Relaxed structures from a DFT study of the asymmetric 103° grain boundary (1 3 -3)/(2 0 -3) in C54 TiSi2

They can include metastable forms and reference structures, such as a clean host or a free molecule. Learned potentials proposed many of the starting structures, and made any amorphous part.

A form of the boundary (132 Si and 66 Ti atoms), relaxed in r2SCAN:
198
Lattice="8.2835 0 0.0011 4.0495 11.0759 -0.0073 2.4582 -3.7313 30.5519" pbc="T T T"
Si 6.216 0.226 0.195
Ti 2.039 3.925 0.238
Si 4.091 5.762 0.2
Si 6.152 7.662 0.239
Ti 8.21 9.48 0.202
Si 8.272 2.112 0.258
Ti 8.307 -0.029 1.615
Si 2.078 1.759 1.614
Si 4.14 3.664 1.632
Ti 6.2 5.492 1.592
Si 8.255 7.334 1.561
Si 10.303 9.228 1.607
Ti 6.224 2.293 2.05
Si 8.288 4.109 2.019
Ti 4.103 7.849 2.021
Si 6.172 9.682 2.017
Si 4.173 0.487 2.084
Si 10.329 6.018 2.051
Si 6.268 0.149 3.427
Ti 2.095 3.846 3.45
Si 4.155 5.691 3.355
Si 6.208 7.55 3.381
Ti 8.272 9.403 3.44
Si 8.315 2.042 3.484
Ti 8.291 6.218 3.828
Si 10.359 8.037 3.795
Si 4.202 2.446 3.894
Si 6.234 4.378 3.897
Si 12.403 9.954 3.896
Ti 2.131 0.649 3.953
Si 6.244 9.381 5.078
Si 8.34 4.092 5.18
Si 10.388 5.983 5.172
Ti 4.165 7.792 5.24
Si 4.318 0.362 5.308
Ti 6.262 2.259 5.419
Ti 4.195 4.588 5.613
Si 6.302 6.45 5.649
Ti 10.419 10.036 5.681
Si 8.345 0.84 5.79
Si 2.068 2.718 5.785
Si 8.328 8.333 5.78
Si 2.283 0.122 6.724
Si 10.402 7.743 6.942
Si 6.211 4.429 7.008
Si 4.269 2.569 7.126
Ti 8.39 6.126 7.11
Si 12.569 9.779 7.128
Si 10.568 4.701 7.25
Si 4.269 6.632 7.442
Ti 8.338 3.183 7.513
Ti 6.31 8.446 7.556
Ti 4.428 0.131 8.065
Si 10.527 9.743 8.242
Ti 2.287 2.209 8.629
Si 6.109 2.291 8.613
Si 8.302 0.931 8.674
Ti 4.251 4.609 9.011
Si 7.061 4.72 9.164
Si 9.704 4.604 9.316
Si 7.714 7.102 9.415
Ti 10.494 7.076 9.443
Si 5.064 7.096 9.58
Si 6.956 9.505 9.822
Ti 12.51 9.538 9.918
Si 9.456 9.419 10.182
Si 3.679 0.762 10.406
Ti 6.408 0.679 10.514
Si 9.401 0.753 10.646
Si 2.994 3.132 10.91
Si 5.611 3.125 10.903
Ti 8.371 3.095 10.851
Si 3.541 5.542 11.331
Si 9.087 5.53 11.438
Ti 6.337 5.563 11.364
Ti 8.325 7.907 11.826
Si 11.168 7.924 11.786
Si 5.567 7.945 11.857
Ti 2.313 -0.775 12.269
Si 7.764 -0.801 12.295
Si 5.085 -0.78 12.387
Ti 4.311 1.608 12.75
Si 7.105 1.592 12.767
Si 9.804 1.613 12.847
Si 5.023 4.003 13.209
Si 7.715 3.979 13.195
Ti 10.526 4.012 13.2
Ti 4.245 6.39 13.643
Si 7.043 6.376 13.67
Si 9.759 6.387 13.676
Si 7.666 8.76 14.137
Ti 10.481 8.769 14.12
Si 13.259 8.772 14.137
Si 2.977 0.074 14.598
Si 5.681 0.076 14.629
Ti 8.46 0.082 14.594
Si 3.594 2.473 15.045
Ti 6.39 2.475 15.051
Si 9.17 2.476 15.072
Si 5.625 4.847 15.477
Ti 8.405 4.849 15.498
Si 11.201 4.85 15.504
Si 9.115 7.247 15.92
Ti 6.335 7.241 15.955
Si 11.818 7.249 15.951
Si 1.536 -1.449 16.412
Ti 4.314 -1.446 16.429
Si 7.129 -1.437 16.412
Si 5.036 0.936 16.873
Si 7.753 0.947 16.879
Ti 10.551 0.933 16.906
Ti 4.269 3.311 17.349
Si 9.772 3.32 17.34
Si 7.08 3.344 17.354
Si 4.991 5.71 17.702
Si 7.69 5.731 17.782
Ti 10.484 5.715 17.798
Si 9.71 8.103 18.162
Si 7.031 8.124 18.254
Ti 12.482 8.098 18.28
Ti 6.47 -0.584 18.723
Si 9.228 -0.622 18.692
Si 3.627 -0.6 18.763
Si 5.708 1.793 19.111
Ti 8.459 1.76 19.185
Si 11.255 1.781 19.218
Si 9.184 4.198 19.646
Si 11.801 4.191 19.639
Ti 6.424 4.228 19.698
Si 5.394 6.57 19.903
Ti 8.387 6.644 20.035
Si 11.116 6.562 20.143
Si 5.34 -2.096 20.367
Ti 2.285 -2.215 20.631
Si 7.839 -2.181 20.727
Si 9.732 0.227 20.969
Ti 4.301 0.247 21.106
Si 7.081 0.221 21.134
Si 5.092 2.72 21.233
Si 7.734 2.603 21.385
Ti 10.544 2.714 21.538
Si 8.686 5.033 21.935
Ti 12.508 5.114 21.92
Si 6.493 6.392 21.875
Si 4.268 -2.42 22.307
Ti 10.367 7.192 22.484
Ti 8.485 -1.122 22.993
Ti 6.458 4.141 23.036
Si 10.526 0.691 23.107
Si 4.227 2.622 23.299
Si 2.226 -2.456 23.421
Ti 6.405 1.197 23.439
Si 10.527 4.755 23.423
Si 8.585 2.894 23.541
Si 4.393 -0.42 23.607
Si 12.512 7.201 23.825
Si 6.467 -1.01 24.769
Si 12.727 4.605 24.764
Si 6.45 6.483 24.759
Ti 4.376 -2.713 24.868
Si 8.493 0.873 24.899
Ti 10.601 2.735 24.936
Ti 8.533 5.064 25.13
Si 10.477 6.961 25.24
Ti 10.63 -0.469 25.308
Si 4.407 1.341 25.377
Si 6.456 3.231 25.369
Si 8.551 -2.058 25.471
Ti 12.664 6.674 26.596
Si 2.392 -2.631 26.653
Ti 6.505 1.106 26.721
Si 8.561 2.945 26.652
Si 10.593 4.877 26.655
Si 4.436 -0.714 26.754
Ti 6.523 -2.08 27.109
Ti 12.7 3.477 27.099
Si 6.48 5.281 27.065
Si 8.527 7.174 27.122
Si 8.587 -0.227 27.168
Si 10.64 1.632 27.194
Si 8.623 -2.359 28.532
Ti 10.692 -0.526 28.528
Si 4.466 1.305 28.497
Si 6.507 3.214 28.53
Ti 8.571 5.03 28.499
Si 10.622 6.836 28.465
Si 4.492 -1.905 28.942
Si 10.655 3.659 28.917
Si 12.718 5.564 28.934
Ti 6.488 7.353 28.934
Si 6.54 -0.011 28.988
Ti 8.595 1.831 28.957
Ti 6.586 -2.157 30.347
Si 8.643 -0.339 30.309
Si 10.705 1.562 30.348
Ti 12.756 3.398 30.311
Si 6.523 5.211 30.291
Si 8.579 7.098 30.354

A form of the boundary (136 Si and 68 Ti atoms), relaxed in r2SCAN:
204
Lattice="8.2835 0 0.0092 4.0495 11.0759 0.0009 2.4702 1.0958 31.2911" pbc="T T T"
Si 6.214 0.22 0.214
Si 8.266 2.106 0.248
Ti 2.038 3.929 0.233
Si 4.095 5.754 0.217
Si 6.153 7.66 0.247
Ti 8.208 9.481 0.222
Si 2.077 1.773 1.593
Ti 6.198 5.497 1.617
Si 8.254 7.327 1.572
Si 10.308 9.228 1.626
Ti 12.352 11.051 1.631
Si 4.138 3.661 1.652
Si 8.283 4.116 2.015
Si 6.17 9.682 2.018
Si 4.173 0.493 2.087
Ti 6.22 2.277 2.06
Si 10.335 6.028 2.069
Ti 4.111 7.847 2.051
Si 8.314 2.055 3.433
Ti 2.089 3.872 3.447
Si 4.159 5.667 3.366
Si 6.225 7.594 3.413
Ti 8.274 9.418 3.43
Si 6.247 0.148 3.486
Ti 8.288 6.172 3.833
Si 10.377 8.066 3.847
Ti 2.129 0.668 3.896
Si 4.184 2.409 3.9
Si 6.235 4.335 3.903
Si 4.153 9.937 3.913
Si 8.327 4.041 5.235
Si 10.405 6.032 5.19
Ti 4.209 7.774 5.224
Si 6.319 9.583 5.246
Si 4.177 0.333 5.425
Ti 6.229 2.208 5.466
Ti 4.171 4.522 5.628
Si 6.318 6.431 5.619
Si 8.307 8.174 5.572
Si 8.395 0.921 5.659
Si 2.085 2.73 5.708
Ti 10.39 10.043 5.769
Si 4.453 9.874 6.907
Si 6.268 4.39 6.954
Si 4.034 2.449 7.135
Ti 8.354 6.118 7.146
Ti 2.108 0.626 7.214
Si 2.27 4.824 7.221
Si 4.445 6.416 7.346
Si 11.278 8.23 7.462
Ti 8.364 2.973 7.568
Ti 6.323 8.389 7.55
Si 9.015 8.646 7.773
Si 7.295 0.466 7.876
Ti 8.764 11.16 8.002
Si 5.927 2.429 8.553
Si 2.23 2.454 9.021
Ti 4.241 4.549 8.996
Si 7.029 4.719 9.125
Si 9.522 4.721 9.222
Si 5.049 7.042 9.543
Ti 10.473 7.026 9.457
Si 7.654 7.079 9.458
Ti 4.256 9.511 9.728
Si 6.975 9.561 9.734
Si 9.793 9.476 9.972
Si 3.792 0.654 10.369
Ti 6.52 0.776 10.37
Si 9.206 0.766 10.392
Si 5.664 3.145 10.897
Ti 8.421 3.161 10.862
Si 3.157 3.163 11.01
Si 3.554 5.558 11.297
Ti 6.354 5.573 11.339
Si 9.138 5.562 11.434
Si 11.219 7.938 11.728
Ti 8.413 7.963 11.737
Si 5.64 7.977 11.78
Ti 6.401 10.346 12.155
Si 9.194 10.318 12.238
Si 11.885 10.292 12.162
Si 1.542 1.623 12.686
Ti 4.351 1.614 12.669
Si 7.155 1.613 12.694
Si 5.053 4.025 13.18
Si 7.723 4.019 13.158
Ti 10.528 4.035 13.161
Ti 4.3 6.425 13.581
Si 7.1 6.425 13.604
Si 9.808 6.432 13.639
Si 5.031 8.812 14.049
Si 7.731 8.804 14.044
Ti 10.537 8.813 14.037
Si 7.057 11.178 14.506
Si 9.755 11.18 14.52
Ti 12.54 11.181 14.499
Si 3.612 2.496 14.967
Ti 6.42 2.5 14.972
Si 9.211 2.492 14.978
Si 2.973 4.887 15.437
Si 5.67 4.883 15.432
Ti 8.457 4.882 15.431
Ti 6.346 7.29 15.87
Si 9.134 7.289 15.869
Si 11.831 7.284 15.864
Si 5.592 9.679 16.323
Ti 8.383 9.672 16.33
Si 11.191 9.676 16.334
Ti 2.263 0.99 16.802
Si 5.048 0.991 16.781
Si 7.746 0.994 16.796
Ti 4.267 3.358 17.264
Si 7.072 3.368 17.257
Si 9.772 3.36 17.252
Si 4.996 5.74 17.662
Si 7.703 5.746 17.698
Ti 10.504 5.746 17.721
Ti 4.276 8.137 18.14
Si 9.75 8.147 18.121
Si 7.08 8.153 18.143
Si 13.261 10.549 18.615
Si 7.648 10.559 18.608
Ti 10.452 10.557 18.632
Ti 8.402 1.825 19.146
Si 2.918 1.879 19.139
Si 5.609 1.854 19.063
Si 9.164 4.195 19.522
Si 3.584 4.234 19.574
Ti 6.39 4.208 19.565
Si 5.665 6.61 19.867
Ti 8.449 6.598 19.962
Si 11.249 6.614 20.005
Si 11.646 9.009 20.292
Ti 6.382 9.011 20.439
Si 9.139 9.026 20.404
Si 5.597 11.405 20.909
Ti 8.283 11.395 20.931
Si 11.012 11.517 20.932
Si 5.01 2.695 21.329
Si 7.828 2.611 21.568
Ti 10.547 2.661 21.574
Ti 4.33 5.146 21.844
Si 7.15 5.093 21.843
Si 9.754 5.129 21.759
Si 5.281 7.451 22.08
Si 7.774 7.452 22.176
Ti 10.563 7.622 22.305
Si 12.573 9.717 22.281
Si 8.877 9.743 22.748
Ti 6.039 1.012 23.299
Si 7.508 11.705 23.425
Si 5.789 3.526 23.528
Ti 6.439 9.199 23.733
Ti 8.48 3.782 23.751
Si 3.525 3.942 23.839
Si 10.358 5.755 23.955
Si 12.533 7.348 24.08
Ti 12.695 11.545 24.088
Ti 6.449 6.053 24.156
Si 10.769 9.723 24.166
Si 8.536 7.782 24.347
Si 10.35 2.297 24.394
Ti 4.414 2.129 25.532
Si 12.718 9.442 25.593
Si 6.408 11.25 25.642
Si 6.496 3.997 25.73
Si 8.485 5.74 25.682
Ti 10.632 7.65 25.674
Ti 8.574 9.963 25.835
Si 10.626 11.838 25.876
Si 8.484 2.589 26.055
Ti 10.594 4.398 26.077
Si 4.398 6.14 26.111
Si 6.476 8.131 26.066
Si 10.65 2.235 27.388
Si 8.568 7.837 27.398
Si 10.619 9.762 27.401
Ti 12.674 11.503 27.405
Si 4.426 4.106 27.454
Ti 6.515 6 27.468
Si 8.557 12.024 27.815
Ti 6.529 2.754 27.871
Si 8.578 4.578 27.888
Si 10.644 6.505 27.935
Ti 12.714 8.3 27.854
Si 6.489 10.116 27.868
Ti 10.692 4.325 29.25
Si 4.468 6.144 29.232
Ti 8.583 9.895 29.242
Si 10.63 11.679 29.214
Si 8.633 2.489 29.283
Si 6.52 8.056 29.286
Si 10.666 8.511 29.649
Ti 2.452 1.121 29.67
Si 4.495 2.943 29.676
Si 6.549 4.845 29.73
Ti 8.605 6.674 29.684
Si 12.726 10.398 29.708
Ti 6.595 2.69 31.079
Si 8.65 4.512 31.054
Si 10.708 6.417 31.084
Ti 12.765 8.242 31.069
Si 6.538 10.066 31.054
Si 8.589 11.951 31.087
